Relaxed structures: P-6m2 WN(0001) on R3m GeTe(11-20)

11 cells of WN(0001) on 3 of GeTe(11-20), with [4-510] along [1-102]; the film is strained by +1.5% and −0.6% in the plane and −0.2% along its normal. The learned potential PET-MAD placed the film on the substrate, for up to three pairs of terminations. DFT then relaxed up to 6 Å on each side of the interface, with the rest of the substrate held and the rest of the film rigid, and the same atoms of each slab alone.

The interface (33 Ge, 44 N, 33 Te and 44 W atoms), relaxed in r2SCAN+rVV10:
154
Lattice="4.6005 6.0019 0 -8.358 6.0019 0 0 0 48" pbc="T T F"
Te -0.215 2.761 7.397
Te -4.253 8.762 7.397
Te 0.066 8.762 7.397
Ge -4.338 6.07 7.666
Ge -0.019 6.07 7.666
Ge 4.301 6.07 7.666
Ge -2.24 2.937 9.277
Ge 2.08 2.937 9.277
Ge -1.959 8.939 9.277
Te -6.555 5.783 9.47
Te -2.236 5.783 9.47
Te 2.084 5.783 9.47
Ge -0.087 0.078 11.742
Te -0.178 2.795 11.664
Ge -4.125 6.08 11.742
Ge 0.194 6.08 11.742
Te -4.216 8.796 11.664
Te 0.103 8.796 11.664
Ge -2.038 2.988 13.727
Ge 2.281 2.988 13.727
Te -6.506 5.795 13.727
Te -2.186 5.795 13.727
Te 2.133 5.795 13.727
Ge -1.757 8.99 13.727
Te -0.167 2.794 15.816
Ge -4.057 5.989 15.816
Ge 0.262 5.989 15.816
Ge 4.582 5.989 15.816
Te -4.206 8.796 15.816
Te 0.114 8.796 15.816
Ge -2.038 2.988 17.904
Ge 2.281 2.988 17.904
Te -6.506 5.795 17.904
Te -2.186 5.795 17.904
Te 2.133 5.795 17.904
Ge -1.757 8.99 17.904
Te -0.167 2.794 19.992
Ge -4.057 5.989 19.992
Ge 0.262 5.989 19.992
Ge 4.582 5.989 19.992
Te -4.206 8.796 19.992
Te 0.114 8.796 19.992
Ge -2.038 2.988 22.08
Ge 2.281 2.988 22.08
Te -6.506 5.795 22.08
Te -2.186 5.795 22.08
Te 2.133 5.795 22.08
Ge -1.757 8.99 22.08
Ge -4.144 5.981 24.231
Ge -3.73 11.903 24.192
Te -0.267 2.755 24.269
Ge 0.028 5.854 24.259
Te -4.22 8.807 24.277
Te 0.06 8.759 24.324
Ge -2.336 2.599 26.053
Te -6.389 5.837 26.106
Te -2.147 5.796 26.125
Te 2.098 5.761 26.282
Ge -1.733 8.445 26.467
Ge -5.988 8.456 26.486
Te -0.697 3.244 28.67
Te -4.098 4.653 28.702
Te -3.64 10.661 28.686
Ge -0.697 7.728 28.792
Ge -5 7.837 28.798
Ge 1.542 5.877 28.873
W -2.433 4.031 30.777
W 0.303 4.594 30.846
W -0.608 1.854 30.929
W 3.074 5.126 30.853
W -7.151 5.673 30.897
W -4.329 6.231 30.877
W -1.583 6.786 30.916
W 1.191 7.331 30.88
W -6.222 8.362 30.915
W -3.456 8.951 30.862
W -0.645 9.49 30.886
N -0.304 0.22 32.345
N -2.176 2.425 32.339
N -4.025 4.614 32.349
N -1.263 5.127 32.321
N 1.51 5.708 32.322
N -5.899 6.779 32.35
N -3.139 7.332 32.348
N -0.358 7.879 32.349
N -4.973 9.532 32.331
N -2.209 10.052 32.336
N 0.588 2.985 32.36
W -2.483 4.046 33.723
W 0.288 4.618 33.729
W 3.058 5.144 33.739
W -1.586 6.745 33.748
W 1.192 7.317 33.745
W -6.213 8.412 33.739
W -3.437 8.958 33.734
W -0.661 9.519 33.741
W -0.64 1.849 33.758
W -7.12 5.674 33.756
W -4.354 6.226 33.752
N -0.309 0.23 35.174
N -2.167 2.415 35.184
N 0.597 2.965 35.161
N -4.028 4.587 35.175
N -1.253 5.138 35.178
N 1.517 5.69 35.188
N -5.892 6.783 35.185
N -3.115 7.324 35.177
N -0.352 7.868 35.175
N -4.982 9.506 35.17
N -2.21 10.053 35.181
W -0.614 1.851 36.617
W -2.475 4.033 36.617
W 0.299 4.579 36.617
W 3.074 5.124 36.617
W -7.11 5.67 36.617
W -4.336 6.216 36.617
W -1.562 6.761 36.617
W 1.212 7.307 36.617
W -6.197 8.398 36.617
W -3.423 8.944 36.617
W -0.649 9.489 36.617
N -0.3 0.223 37.98
N -2.161 2.405 37.98
N 0.613 2.951 37.98
N -4.022 4.588 37.98
N -1.248 5.133 37.98
N 1.526 5.679 37.98
N -5.883 6.77 37.98
N -3.109 7.316 37.98
N -0.335 7.862 37.98
N -4.97 9.498 37.98
N -2.196 10.044 37.98
W -0.616 1.874 39.522
W -2.477 4.057 39.522
W 0.297 4.603 39.522
W 3.071 5.148 39.522
W -7.113 5.694 39.522
W -4.338 6.239 39.522
W -1.564 6.785 39.522
W 1.21 7.331 39.522
W -6.2 8.422 39.522
W -3.425 8.968 39.522
W -0.651 9.513 39.522
N -0.306 0.253 40.644
N -2.167 2.435 40.644
N 0.607 2.981 40.644
N -4.028 4.618 40.644
N -1.254 5.163 40.644
N 1.52 5.709 40.644
N -5.889 6.8 40.644
N -3.115 7.346 40.644
N -0.341 7.892 40.644
N -4.976 9.528 40.644
N -2.202 10.074 40.644

The strained slab of P-6m2 WN(0001) alone (44 N and 44 W atoms), relaxed in r2SCAN+rVV10:
88
Lattice="4.6005 6.0019 0 -8.358 6.0019 0 0 0 23.04" pbc="T T F"
W -0.664 2.002 6.657
W -2.525 4.184 6.657
W 0.249 4.73 6.657
W 3.024 5.276 6.657
W -7.16 5.821 6.657
W -4.386 6.367 6.657
W -1.611 6.913 6.657
W 1.163 7.458 6.657
W -6.247 8.55 6.657
W -3.473 9.095 6.657
W -0.698 9.641 6.657
N -0.351 0.405 8.064
N -2.213 2.588 8.064
N 0.562 3.133 8.064
N -4.074 4.77 8.064
N -1.3 5.316 8.064
N 1.475 5.862 8.064
N -5.935 6.953 8.064
N -3.161 7.498 8.064
N -0.387 8.044 8.064
N -5.022 9.681 8.064
N -2.248 10.227 8.064
W -0.673 2.019 9.464
W -2.535 4.202 9.465
W 0.24 4.747 9.464
W 3.014 5.293 9.465
W -7.17 5.839 9.464
W -4.396 6.384 9.465
W -1.622 6.93 9.465
W 1.153 7.475 9.465
W -6.257 8.567 9.465
W -3.483 9.113 9.465
W -0.708 9.658 9.465
N -0.35 0.375 10.911
N -2.211 2.557 10.911
N 0.563 3.103 10.911
N -4.072 4.74 10.911
N -1.298 5.285 10.911
N 1.476 5.831 10.911
N -5.934 6.922 10.911
N -3.159 7.468 10.911
N -0.385 8.014 10.911
N -5.02 9.651 10.911
N -2.246 10.196 10.911
W -0.655 1.992 12.338
W -2.516 4.175 12.338
W 0.258 4.721 12.338
W 3.033 5.266 12.338
W -7.151 5.812 12.338
W -4.377 6.357 12.338
W -1.603 6.903 12.338
W 1.171 7.449 12.338
W -6.238 8.54 12.338
W -3.464 9.086 12.338
W -0.69 9.631 12.338
N -0.341 0.365 13.701
N -2.202 2.547 13.701
N 0.572 3.093 13.701
N -4.063 4.73 13.701
N -1.289 5.275 13.701
N 1.485 5.821 13.701
N -5.924 6.912 13.701
N -3.15 7.458 13.701
N -0.376 8.004 13.701
N -5.011 9.64 13.701
N -2.237 10.186 13.701
W -0.657 2.016 15.242
W -2.518 4.199 15.242
W 0.256 4.745 15.242
W 3.03 5.29 15.242
W -7.154 5.836 15.242
W -4.38 6.381 15.242
W -1.605 6.927 15.242
W 1.169 7.473 15.242
W -6.241 8.564 15.242
W -3.466 9.11 15.242
W -0.692 9.655 15.242
N -0.347 0.395 16.365
N -2.208 2.577 16.365
N 0.566 3.123 16.365
N -4.069 4.76 16.365
N -1.295 5.305 16.365
N 1.479 5.851 16.365
N -5.93 6.942 16.365
N -3.156 7.488 16.365
N -0.382 8.034 16.365
N -5.017 9.67 16.365
N -2.243 10.216 16.365

The interface (33 Ge, 44 N, 33 Te and 44 W atoms), relaxed in r2SCAN+rVV10:
154
Lattice="4.6005 6.0019 0 -8.358 6.0019 0 0 0 46.08" pbc="T T F"
Te -0.215 2.761 6.55
Te -4.253 8.762 6.55
Te 0.066 8.762 6.55
Ge -4.338 6.07 6.819
Ge -0.019 6.07 6.819
Ge 4.301 6.07 6.819
Ge -2.24 2.937 8.43
Ge 2.08 2.937 8.43
Ge -1.959 8.939 8.43
Te -6.555 5.783 8.623
Te -2.236 5.783 8.623
Te 2.084 5.783 8.623
Te -0.178 2.795 10.817
Te -4.216 8.796 10.817
Te 0.103 8.796 10.817
Ge -0.087 0.078 10.896
Ge -4.125 6.08 10.896
Ge 0.194 6.08 10.896
Ge -2.038 2.988 12.88
Ge 2.281 2.988 12.88
Te -6.506 5.795 12.88
Te -2.186 5.795 12.88
Te 2.133 5.795 12.88
Ge -1.757 8.99 12.88
Te -0.167 2.794 14.969
Ge -4.057 5.989 14.969
Ge 0.262 5.989 14.969
Ge 4.582 5.989 14.969
Te -4.206 8.796 14.969
Te 0.114 8.796 14.969
Ge -2.038 2.988 17.057
Ge 2.281 2.988 17.057
Te -6.506 5.795 17.057
Te -2.186 5.795 17.057
Te 2.133 5.795 17.057
Ge -1.757 8.99 17.057
Te -0.167 2.794 19.145
Ge -4.057 5.989 19.145
Ge 0.262 5.989 19.145
Ge 4.582 5.989 19.145
Te -4.206 8.796 19.145
Te 0.114 8.796 19.145
Ge -2.038 2.988 21.233
Ge 2.281 2.988 21.233
Te -6.506 5.795 21.233
Te -2.186 5.795 21.233
Te 2.133 5.795 21.233
Ge -1.757 8.99 21.233
Te -4.145 8.845 23.221
Te 0.126 8.862 23.231
Te -0.152 2.796 23.254
Ge 0.199 6.046 23.396
Ge -4.046 6.109 23.389
Ge 4.464 5.934 23.618
Te 2.136 5.899 25.375
Te -2.063 6.164 25.375
Ge -1.686 3.536 25.464
Ge -1.406 9.134 25.509
Ge 2.209 3.151 25.632
Te -6.533 5.904 25.661
Te -3.757 2.846 26.95
Te 0.072 3.011 27.356
Te -4.227 9.084 27.599
Ge 4.274 6.035 27.723
Ge 0.283 5.853 28.344
Ge -4.036 6.004 28.371
N 1.761 5.465 29.733
N -8.335 5.996 29.701
N -4.655 9.245 29.709
N -1.851 2.172 29.808
N 0.923 2.718 29.829
N -3.725 4.414 29.789
N -0.907 4.949 29.779
N -5.513 6.508 29.779
N -2.841 7.026 29.808
N -0.033 7.564 29.79
N -1.89 9.799 29.784
W -2.159 3.79 30.94
W 3.369 4.889 30.918
W -6.79 5.41 30.945
W -0.343 9.245 30.936
W -0.302 1.623 30.981
W 0.61 4.324 31.018
W -1.27 6.529 31.035
W 1.53 7.086 31.005
W -5.889 8.15 30.962
W -3.099 8.705 30.972
W -4.029 5.968 31.12
N -1.843 2.173 32.444
N -3.703 4.308 32.437
N -0.945 4.881 32.429
N 1.837 5.434 32.408
N -5.602 6.528 32.448
N -0.026 7.624 32.443
N -4.657 9.257 32.372
N -1.865 9.798 32.412
N -3.753 11.966 32.376
N 0.924 2.694 32.45
N -2.808 7.089 32.471
W -2.169 3.805 33.848
W 3.378 4.883 33.82
W -6.824 5.425 33.837
W -5.887 8.179 33.846
W -3.123 8.733 33.845
W -0.339 9.258 33.846
W -0.31 1.609 33.852
W 0.601 4.348 33.857
W -4.044 5.973 33.884
W -1.258 6.522 33.867
W 1.516 7.07 33.856
N -1.856 2.178 35.268
N 0.918 2.724 35.268
N -3.718 4.36 35.268
N -0.943 4.906 35.268
N 1.831 5.452 35.268
N -5.579 6.543 35.268
N -2.804 7.089 35.268
N -0.03 7.634 35.268
N -4.666 9.271 35.268
N -1.891 9.817 35.268
N -3.753 11.999 35.268
W -0.303 1.634 36.714
W -2.165 3.817 36.714
W 0.61 4.363 36.714
W 3.384 4.908 36.714
W -6.8 5.454 36.714
W -4.026 6 36.714
W -1.252 6.545 36.714
W 1.523 7.091 36.714
W -5.887 8.182 36.714
W -3.113 8.728 36.714
W -0.338 9.273 36.714
N -1.852 2.182 38.084
N 0.922 2.728 38.084
N -3.714 4.365 38.084
N -0.939 4.91 38.084
N 1.835 5.456 38.084
N -8.349 6.002 38.084
N -5.575 6.547 38.084
N -2.8 7.093 38.084
N -0.026 7.639 38.084
N -4.662 9.275 38.084
N -1.887 9.821 38.084
W -0.304 1.626 39.506
W -2.165 3.809 39.506
W 0.609 4.354 39.506
W 3.384 4.9 39.506
W -6.8 5.446 39.506
W -4.026 5.991 39.506
W -1.252 6.537 39.506
W 1.523 7.083 39.506
W -5.887 8.174 39.506
W -3.113 8.72 39.506
W -0.339 9.265 39.506

The strained slab of P-6m2 WN(0001) alone (44 N and 44 W atoms), relaxed in r2SCAN+rVV10:
88
Lattice="4.6005 6.0019 0 -8.358 6.0019 0 0 0 23.04" pbc="T T F"
N -1.905 2.161 6.676
N 0.869 2.706 6.676
N -3.766 4.343 6.676
N -0.992 4.889 6.676
N 1.782 5.435 6.676
N 4.557 5.98 6.676
N -5.628 6.526 6.676
N -2.853 7.072 6.676
N -0.079 7.617 6.676
N -4.714 9.254 6.676
N -1.94 9.8 6.676
W -0.326 1.597 7.79
W -2.187 3.779 7.79
W 0.587 4.325 7.79
W 3.361 4.87 7.79
W -6.823 5.416 7.79
W -4.049 5.962 7.79
W -1.274 6.507 7.79
W 1.5 7.053 7.79
W -5.91 8.144 7.79
W -3.136 8.69 7.79
W -0.361 9.235 7.79
N -1.862 2.134 9.319
N 0.913 2.68 9.319
N -3.723 4.317 9.319
N -0.949 4.863 9.319
N 1.826 5.408 9.319
N -5.584 6.5 9.319
N -2.81 7.045 9.319
N -0.035 7.591 9.319
N -4.671 9.228 9.319
N -1.897 9.773 9.319
N -3.758 11.956 9.319
W -0.323 1.591 10.698
W -2.184 3.773 10.698
W 0.59 4.319 10.698
W 3.365 4.864 10.698
W -6.819 5.41 10.698
W -4.045 5.956 10.698
W -1.271 6.501 10.698
W 1.503 7.047 10.698
W -5.906 8.138 10.698
W -3.132 8.684 10.698
W -0.358 9.229 10.698
N -1.884 2.154 12.124
N 0.89 2.7 12.124
N -3.746 4.337 12.124
N -0.971 4.883 12.124
N 1.803 5.428 12.124
N 4.577 5.974 12.124
N -5.607 6.519 12.124
N -2.833 7.065 12.124
N -0.058 7.611 12.124
N -4.694 9.248 12.124
N -1.919 9.793 12.124
W -0.331 1.611 13.57
W -2.193 3.793 13.57
W 0.582 4.339 13.57
W 3.356 4.885 13.57
W -6.828 5.43 13.57
W -4.054 5.976 13.57
W -1.28 6.521 13.57
W 1.495 7.067 13.57
W -5.915 8.158 13.57
W -3.141 8.704 13.57
W -0.367 9.25 13.57
N -1.88 2.159 14.94
N 0.894 2.704 14.94
N -3.742 4.341 14.94
N -0.967 4.887 14.94
N 1.807 5.432 14.94
N 4.581 5.978 14.94
N -5.603 6.524 14.94
N -2.829 7.069 14.94
N -0.054 7.615 14.94
N -4.69 9.252 14.94
N -1.915 9.797 14.94
W -0.332 1.603 16.362
W -2.193 3.785 16.362
W 0.581 4.331 16.362
W 3.356 4.876 16.362
W -6.829 5.422 16.362
W -4.054 5.968 16.362
W -1.28 6.513 16.362
W 1.494 7.059 16.362
W -5.915 8.15 16.362
W -3.141 8.696 16.362
W -0.367 9.242 16.362
